Relaxed structures from a DFT study of the ligand transfer F* + AlH(CH3)2 → H* + AlF(CH3)2, which hands H to a top Ga atom (originally bonded to 3 F and 2 O) on fluorinated β-Ga2O3(010), with 11.6 F per nm²

They can include metastable forms and reference structures, such as a clean host or a free molecule. Learned potentials proposed many of the starting structures, and made any amorphous part.

A slab (AlC2F32Ga48H7O56), relaxed in r2SCAN+rVV10 with the first 48 atoms held:
146
Lattice="11.595 0 0 -2.9132 11.8541 0 0 0 27.5" pbc="T T F"
F 0.421 1.846 6.002
F 6.207 1.847 6.006
F 2.45 10.017 6.001
F 8.243 10.016 6
F 1.438 5.93 6.186
F 7.235 5.929 6.186
F 4.337 5.929 6.371
F 10.134 5.93 6.371
Ga 0.072 5.023 7.224
Ga 5.868 5.022 7.224
Ga 2.802 6.839 7.224
Ga 8.6 6.838 7.224
F 1.545 0.019 7.572
F 7.342 0.02 7.572
Ga 1.18 1.976 7.566
Ga 6.975 1.976 7.567
O 1.456 3.825 7.609
F 4.438 3.794 7.647
O 7.253 3.825 7.608
F 10.237 3.793 7.646
O 1.418 8.035 7.608
O 7.216 8.034 7.609
F -1.565 8.067 7.646
F 4.232 8.066 7.645
Ga 1.692 9.885 7.566
Ga 7.489 9.884 7.566
F 1.327 11.842 7.574
F 7.126 11.844 7.573
O 0.003 5.939 8.832
O 2.871 5.923 8.832
O 5.801 5.938 8.832
O 8.669 5.922 8.832
O 2.711 2.022 8.922
O 8.508 2.022 8.923
Ga 2.882 4.02 8.894
Ga 8.68 4.019 8.893
Ga -0.009 7.841 8.893
Ga 5.79 7.84 8.894
O 0.161 9.838 8.921
O 5.959 9.839 8.92
Ga 4.268 1.071 9.055
Ga 10.066 1.071 9.054
O 0.104 1.823 9.086
O 5.9 1.823 9.087
O 2.77 10.037 9.085
O 8.567 10.038 9.085
Ga -1.396 10.79 9.053
Ga 4.402 10.79 9.053
Ga -0.042 4.85 10.325
Ga 5.765 4.842 10.318
Ga 2.902 7.019 10.311
Ga 8.709 7.009 10.32
O 4.158 3.966 10.377
O 9.952 3.961 10.376
O -1.284 7.89 10.373
O 4.51 7.894 10.364
O 7.329 3.833 10.476
O 1.538 3.855 10.467
O 1.336 8.019 10.468
O 7.132 8.012 10.462
O 4.255 0.068 10.588
O 10.063 0.062 10.585
Ga 7.139 1.837 10.575
Ga 1.34 1.865 10.559
Ga 1.536 10.012 10.563
Ga 7.326 10.009 10.557
O -1.396 11.808 10.582
O 4.409 11.778 10.617
O 8.604 5.969 11.847
Ga 2.979 4.087 11.887
Ga 8.775 4.054 11.896
O 0.065 5.876 11.861
O 5.854 5.865 11.863
O 2.812 5.999 11.852
Ga -0.111 7.794 11.895
Ga 5.693 7.782 11.858
O 2.783 2.1 11.99
O 8.581 2.071 12.001
O 0.076 9.784 11.973
O 5.878 9.777 12
Ga 4.349 1.082 12.136
Ga 10.16 1.086 12.124
O 5.985 1.907 12.106
O 0.162 1.983 12.073
O 2.696 9.919 12.081
O 8.506 9.895 12.064
Ga -1.489 10.788 12.123
Ga 4.304 10.791 12.205
O 4.446 7.754 13.346
O 4.212 4.129 13.375
O 10.012 4.14 13.38
Ga 5.856 4.844 13.391
Ga 0.048 4.893 13.409
Ga 2.797 7.033 13.365
Ga 8.642 6.962 13.386
O -1.341 7.732 13.37
O 1.604 3.938 13.534
O 7.404 3.903 13.536
O 7.079 7.912 13.468
O 1.236 7.956 13.508
Ga 7.243 9.951 13.54
O 1.429 0.023 13.609
O 4.267 0.014 13.625
Ga 1.431 1.925 13.554
Ga 7.219 1.859 13.622
Ga 1.41 9.969 13.561
O 7.207 11.85 13.607
O 4.344 11.794 13.778
F 2.938 9.695 14.741
O 8.668 2.112 14.849
F -0.116 2.159 14.805
F 5.663 2.166 14.778
Ga 5.61 7.873 14.769
F 8.766 9.705 14.782
O -0.027 9.762 14.833
O 2.829 2.14 14.864
Ga 3.114 3.981 14.876
Ga 8.926 3.954 14.887
F 8.531 5.912 14.883
F 0.099 5.963 14.908
F 2.802 5.964 14.859
F 5.857 5.966 14.897
Ga -0.281 7.921 14.912
O 5.889 9.678 14.883
Ga 4.172 0.926 15.248
Ga 10.068 0.919 15.215
Ga -1.427 10.948 15.215
Ga 4.458 10.832 15.414
F 8.666 11.85 16.068
F 5.472 0.096 16.197
F 2.732 0.021 16.28
F 8.846 0.015 16.295
H 1.835 7.578 16.349
F 4.724 7.716 16.42
F -1.251 7.783 16.364
F 9.661 4.117 16.462
F 3.813 4.184 16.466
H 1.331 9.199 16.915
H 4.14 10.25 16.883
C 1.856 8.282 17.192
Al 3.726 8.656 17.592
H 1.309 7.815 18.012
H 5.709 9.096 19.132
C 4.681 8.751 19.269
H 4.725 7.769 19.75
H 4.198 9.434 19.972

A slab (AlC2F32Ga48H7O56), relaxed in r2SCAN+rVV10 with the first 48 atoms held:
146
Lattice="11.595 0 0 -2.9132 11.8541 0 0 0 27.5" pbc="T T F"
F 0.421 1.846 6.002
F 6.207 1.847 6.006
F 2.45 10.017 6.001
F 8.243 10.016 6
F 1.438 5.93 6.186
F 7.235 5.929 6.186
F 4.337 5.929 6.371
F 10.134 5.93 6.371
Ga 0.072 5.023 7.224
Ga 5.868 5.022 7.224
Ga 2.802 6.839 7.224
Ga 8.6 6.838 7.224
F 1.545 0.019 7.572
F 7.342 0.02 7.572
Ga 1.18 1.976 7.566
Ga 6.975 1.976 7.567
O 1.456 3.825 7.609
F 4.438 3.794 7.647
O 7.253 3.825 7.608
F 10.237 3.793 7.646
O 1.418 8.035 7.608
O 7.216 8.034 7.609
F -1.565 8.067 7.646
F 4.232 8.066 7.645
Ga 1.692 9.885 7.566
Ga 7.489 9.884 7.566
F 1.327 11.842 7.574
F 7.126 11.844 7.573
O 0.003 5.939 8.832
O 2.871 5.923 8.832
O 5.801 5.938 8.832
O 8.669 5.922 8.832
O 2.711 2.022 8.922
O 8.508 2.022 8.923
Ga 2.882 4.02 8.894
Ga 8.68 4.019 8.893
Ga -0.009 7.841 8.893
Ga 5.79 7.84 8.894
O 0.161 9.838 8.921
O 5.959 9.839 8.92
Ga 4.268 1.071 9.055
Ga 10.066 1.071 9.054
O 0.104 1.823 9.086
O 5.9 1.823 9.087
O 2.77 10.037 9.085
O 8.567 10.038 9.085
Ga -1.396 10.79 9.053
Ga 4.402 10.79 9.053
Ga 5.769 4.842 10.31
Ga -0.038 4.852 10.321
Ga 2.906 7.019 10.318
Ga 8.713 7.01 10.325
O 4.16 3.967 10.364
O 9.955 3.971 10.374
O -1.281 7.9 10.376
O 4.513 7.895 10.376
O 1.539 3.849 10.462
O 7.335 3.842 10.468
O 1.343 8.028 10.475
O 7.134 8.006 10.466
O 4.262 0.081 10.618
O 10.067 0.052 10.583
Ga 7.136 1.848 10.563
Ga 1.346 1.852 10.557
Ga 1.533 10.024 10.575
Ga 7.332 9.996 10.559
O -1.392 11.799 10.584
O 4.416 11.792 10.587
O 0.067 5.892 11.847
Ga 2.978 4.078 11.858
Ga 8.782 4.067 11.896
O 5.859 5.862 11.852
O 2.817 5.996 11.863
O 8.606 5.985 11.862
Ga -0.103 7.807 11.896
Ga 5.692 7.774 11.887
O 2.794 2.084 12
O 8.596 2.077 11.973
O 0.09 9.789 12.001
O 5.889 9.761 11.99
Ga 10.161 1.073 12.123
O 5.976 1.941 12.081
O 0.167 1.965 12.064
O 8.51 9.877 12.073
O 2.687 9.953 12.105
Ga -1.488 10.775 12.124
Ga 4.322 10.778 12.135
Ga 4.368 1.07 12.206
O 4.225 4.106 13.347
O 10.012 4.129 13.371
Ga 5.874 4.827 13.364
Ga 0.03 4.899 13.386
Ga 2.816 7.017 13.39
Ga 8.624 6.967 13.41
O -1.34 7.72 13.38
O 4.46 7.733 13.374
Ga 1.43 1.91 13.54
O 1.592 3.949 13.468
O 7.436 3.905 13.507
O 7.068 7.923 13.535
O 1.268 7.958 13.536
O 1.466 0.011 13.607
Ga 7.262 1.891 13.56
Ga 7.241 9.936 13.555
Ga 1.452 10.002 13.622
O 4.405 11.846 13.624
O 7.243 11.837 13.609
O 4.328 0.067 13.778
F 5.734 2.165 14.74
O 8.699 2.098 14.833
F -0.093 2.155 14.783
Ga 3.06 3.988 14.769
F 3.008 9.695 14.779
F 8.788 9.702 14.806
O 2.783 2.183 14.883
Ga 8.952 3.939 14.914
F 0.142 5.95 14.884
F 2.815 5.896 14.896
F 5.868 5.897 14.857
F 8.574 5.898 14.909
Ga -0.255 7.907 14.887
Ga 5.558 7.88 14.876
O 0.005 9.748 14.85
O 5.843 9.721 14.864
Ga 10.099 0.913 15.215
Ga -1.395 10.942 15.215
Ga 4.5 10.935 15.247
Ga 4.216 1.029 15.414
F 0.007 0.011 16.068
F 3.199 11.766 16.195
H 6.825 4.267 16.306
F -0.171 11.847 16.295
F 5.939 11.841 16.28
F 3.937 4.146 16.426
F 9.927 4.075 16.364
F -0.99 7.743 16.462
F 4.861 7.674 16.467
H 4.536 1.618 16.882
H 7.35 2.674 16.928
C 6.815 3.594 17.174
Al 4.95 3.212 17.59
H 7.357 4.096 17.977
H 3.031 2.662 19.177
C 4.015 3.125 19.279
H 3.864 4.127 19.69
H 4.573 2.55 20.022

A slab (AlC2F32Ga48H7O56), relaxed in r2SCAN+rVV10 with the first 48 atoms held:
146
Lattice="11.595 0 0 -2.9132 11.8541 0 0 0 27.5" pbc="T T F"
F 0.421 1.846 6.002
F 6.207 1.847 6.006
F 2.45 10.017 6.001
F 8.243 10.016 6
F 1.438 5.93 6.186
F 7.235 5.929 6.186
F 4.337 5.929 6.371
F 10.134 5.93 6.371
Ga 0.072 5.023 7.224
Ga 5.868 5.022 7.224
Ga 2.802 6.839 7.224
Ga 8.6 6.838 7.224
F 1.545 0.019 7.572
F 7.342 0.02 7.572
Ga 1.18 1.976 7.566
Ga 6.975 1.976 7.567
O 1.456 3.825 7.609
F 4.438 3.794 7.647
O 7.253 3.825 7.608
F 10.237 3.793 7.646
O 1.418 8.035 7.608
O 7.216 8.034 7.609
F -1.565 8.067 7.646
F 4.232 8.066 7.645
Ga 1.692 9.885 7.566
Ga 7.489 9.884 7.566
F 1.327 11.842 7.574
F 7.126 11.844 7.573
O 0.003 5.939 8.832
O 2.871 5.923 8.832
O 5.801 5.938 8.832
O 8.669 5.922 8.832
O 2.711 2.022 8.922
O 8.508 2.022 8.923
Ga 2.882 4.02 8.894
Ga 8.68 4.019 8.893
Ga -0.009 7.841 8.893
Ga 5.79 7.84 8.894
O 0.161 9.838 8.921
O 5.959 9.839 8.92
Ga 4.268 1.071 9.055
Ga 10.066 1.071 9.054
O 0.104 1.823 9.086
O 5.9 1.823 9.087
O 2.77 10.037 9.085
O 8.567 10.038 9.085
Ga -1.396 10.79 9.053
Ga 4.402 10.79 9.053
Ga 5.769 4.841 10.309
Ga -0.038 4.852 10.321
Ga 2.906 7.019 10.318
Ga 8.713 7.011 10.325
O 4.16 3.967 10.364
O 9.955 3.971 10.374
O -1.281 7.9 10.376
O 4.513 7.896 10.376
O 1.539 3.849 10.462
O 7.335 3.841 10.467
O 1.342 8.029 10.476
O 7.134 8.006 10.466
O 4.262 0.081 10.618
O 10.068 0.052 10.583
Ga 7.136 1.848 10.563
Ga 1.346 1.852 10.557
Ga 1.533 10.024 10.575
Ga 7.332 9.996 10.559
O -1.392 11.798 10.585
O 4.416 11.791 10.587
O 0.067 5.892 11.848
O 5.858 5.863 11.849
Ga 2.978 4.079 11.858
Ga 8.782 4.067 11.896
O 2.818 5.996 11.863
O 8.605 5.985 11.861
Ga -0.103 7.807 11.897
Ga 5.692 7.775 11.886
O 2.794 2.083 12.001
O 8.597 2.076 11.972
O 0.09 9.79 12.002
O 5.889 9.761 11.99
Ga 10.162 1.072 12.123
O 5.977 1.94 12.081
O 0.167 1.964 12.065
O 8.51 9.878 12.073
O 2.687 9.953 12.106
Ga -1.488 10.775 12.124
Ga 4.322 10.778 12.136
Ga 4.368 1.069 12.206
O 4.225 4.106 13.345
O 10.012 4.129 13.372
Ga 5.875 4.827 13.36
Ga 0.029 4.898 13.387
Ga 2.816 7.018 13.39
Ga 8.623 6.967 13.41
O -1.341 7.721 13.38
O 4.46 7.734 13.374
Ga 1.431 1.91 13.541
O 1.592 3.949 13.468
O 7.436 3.905 13.503
O 7.068 7.924 13.534
O 1.267 7.959 13.537
O 1.467 0.011 13.608
Ga 7.264 1.891 13.559
Ga 7.242 9.936 13.555
Ga 1.452 10.001 13.624
O 4.406 11.846 13.624
O 7.243 11.837 13.61
O 4.328 0.066 13.78
F 5.736 2.163 14.737
O 8.701 2.098 14.832
F -0.091 2.154 14.783
Ga 3.062 3.99 14.769
F 3.008 9.694 14.78
F 8.789 9.702 14.805
O 2.785 2.185 14.884
Ga 8.952 3.94 14.917
F 2.816 5.897 14.896
F 5.868 5.897 14.853
F 8.573 5.897 14.909
F 0.143 5.951 14.883
Ga -0.258 7.906 14.888
Ga 5.558 7.879 14.876
O 0.004 9.746 14.855
O 5.843 9.72 14.864
Ga 10.1 0.913 15.215
Ga -1.394 10.942 15.216
Ga 4.5 10.935 15.248
Ga 4.217 1.031 15.416
F 0.009 0.01 16.068
H 6.819 4.198 16.203
F 3.2 11.765 16.197
F -0.167 11.848 16.294
F 5.94 11.841 16.28
F 9.941 4.074 16.358
F 3.946 4.151 16.422
F -1.006 7.735 16.458
F 4.868 7.67 16.468
H 4.545 1.628 16.881
H 7.401 2.7 16.988
C 6.834 3.621 17.137
Al 4.976 3.226 17.578
H 7.351 4.226 17.884
H 3.03 2.824 19.177
C 4.072 3.135 19.283
H 4.076 4.112 19.776
H 4.558 2.429 19.96

A slab (F31Ga48HO56), relaxed in r2SCAN+rVV10 with the first 48 atoms held:
136
Lattice="11.595 0 0 -2.9132 11.8541 0 0 0 27.5" pbc="T T F"
F 0.421 1.846 6.002
F 6.207 1.847 6.006
F 2.45 10.017 6.001
F 8.243 10.016 6
F 1.438 5.93 6.186
F 7.235 5.929 6.186
F 4.337 5.929 6.371
F 10.134 5.93 6.371
Ga 0.072 5.023 7.224
Ga 5.868 5.022 7.224
Ga 2.802 6.839 7.224
Ga 8.6 6.838 7.224
F 1.545 0.019 7.572
F 7.342 0.02 7.572
Ga 1.18 1.976 7.566
Ga 6.975 1.976 7.567
O 1.456 3.825 7.609
F 4.438 3.794 7.647
O 7.253 3.825 7.608
F 10.237 3.793 7.646
O 1.418 8.035 7.608
O 7.216 8.034 7.609
F -1.565 8.067 7.646
F 4.232 8.066 7.645
Ga 1.692 9.885 7.566
Ga 7.489 9.884 7.566
F 1.327 11.842 7.574
F 7.126 11.844 7.573
O 0.003 5.939 8.832
O 2.871 5.923 8.832
O 5.801 5.938 8.832
O 8.669 5.922 8.832
O 2.711 2.022 8.922
O 8.508 2.022 8.923
Ga 2.882 4.02 8.894
Ga 8.68 4.019 8.893
Ga -0.009 7.841 8.893
Ga 5.79 7.84 8.894
O 0.161 9.838 8.921
O 5.959 9.839 8.92
Ga 4.268 1.071 9.055
Ga 10.066 1.071 9.054
O 0.104 1.823 9.086
O 5.9 1.823 9.087
O 2.77 10.037 9.085
O 8.567 10.038 9.085
Ga -1.396 10.79 9.053
Ga 4.402 10.79 9.053
Ga -0.041 4.856 10.328
Ga 5.756 4.854 10.328
Ga 2.913 7.008 10.327
Ga 8.712 7.004 10.328
O 4.151 3.973 10.378
O 9.95 3.97 10.38
O -1.28 7.892 10.38
O 4.518 7.893 10.379
O 1.532 3.854 10.47
O 7.33 3.853 10.473
O 1.339 8.011 10.471
O 7.137 8.008 10.471
O 4.264 0.062 10.591
O 10.062 0.056 10.581
Ga 1.343 1.862 10.561
Ga 7.135 1.861 10.564
Ga 1.533 10.005 10.561
Ga 7.33 9.998 10.559
O -1.392 11.802 10.579
O 4.411 11.802 10.579
Ga 2.972 4.073 11.897
Ga 8.77 4.07 11.899
O 0.048 5.869 11.879
O 5.855 5.872 11.875
O 2.818 5.994 11.873
O 8.624 5.991 11.879
Ga -0.099 7.787 11.898
Ga 5.695 7.787 11.897
O 2.781 2.077 11.978
O 8.575 2.079 11.987
O 0.093 9.78 11.989
O 5.891 9.78 11.988
Ga 4.353 1.076 12.148
Ga 10.153 1.088 12.111
O 0.173 1.949 12.084
O 5.966 1.945 12.08
O 2.705 9.909 12.082
O 8.499 9.902 12.083
Ga -1.485 10.772 12.107
Ga 4.315 10.779 12.112
O 4.212 4.085 13.37
O 10.011 4.061 13.38
Ga 0.04 4.838 13.404
Ga 5.838 4.848 13.403
Ga 2.838 7.005 13.408
Ga 8.639 7.016 13.406
O -1.336 7.803 13.383
O 4.46 7.789 13.38
O 1.601 3.9 13.519
O 7.399 3.908 13.523
O 1.28 7.957 13.526
O 7.077 7.957 13.528
O 10.115 0.047 13.624
Ga 1.447 1.861 13.558
Ga 7.205 1.867 13.572
Ga 1.443 10 13.559
Ga 7.237 9.996 13.558
O -1.463 11.804 13.623
O 4.356 11.81 13.63
O 4.312 0.042 13.662
F 5.721 2.088 14.814
F -0.038 2.066 14.871
O 2.801 2.093 14.855
O 8.558 2.105 14.897
Ga 3.103 3.941 14.878
Ga 8.881 3.965 14.879
F 0.092 5.94 14.872
F 2.78 5.906 14.874
F 5.899 5.941 14.879
F 8.584 5.919 14.876
Ga -0.201 7.891 14.882
Ga 5.588 7.888 14.881
O 5.903 9.748 14.894
O 0.118 9.753 14.91
F 2.914 9.785 14.876
F 8.711 9.789 14.88
Ga 10.014 1.064 15.195
Ga -1.347 10.795 15.189
Ga 4.46 10.797 15.197
Ga 4.213 0.999 15.316
F 3.958 4.063 16.391
F 9.768 4.052 16.377
F -1.083 7.8 16.382
F 4.695 7.801 16.374
F 10.187 0.017 16.55
H 4.425 0.274 16.62
F -1.385 11.814 16.579
F 4.172 11.788 16.577
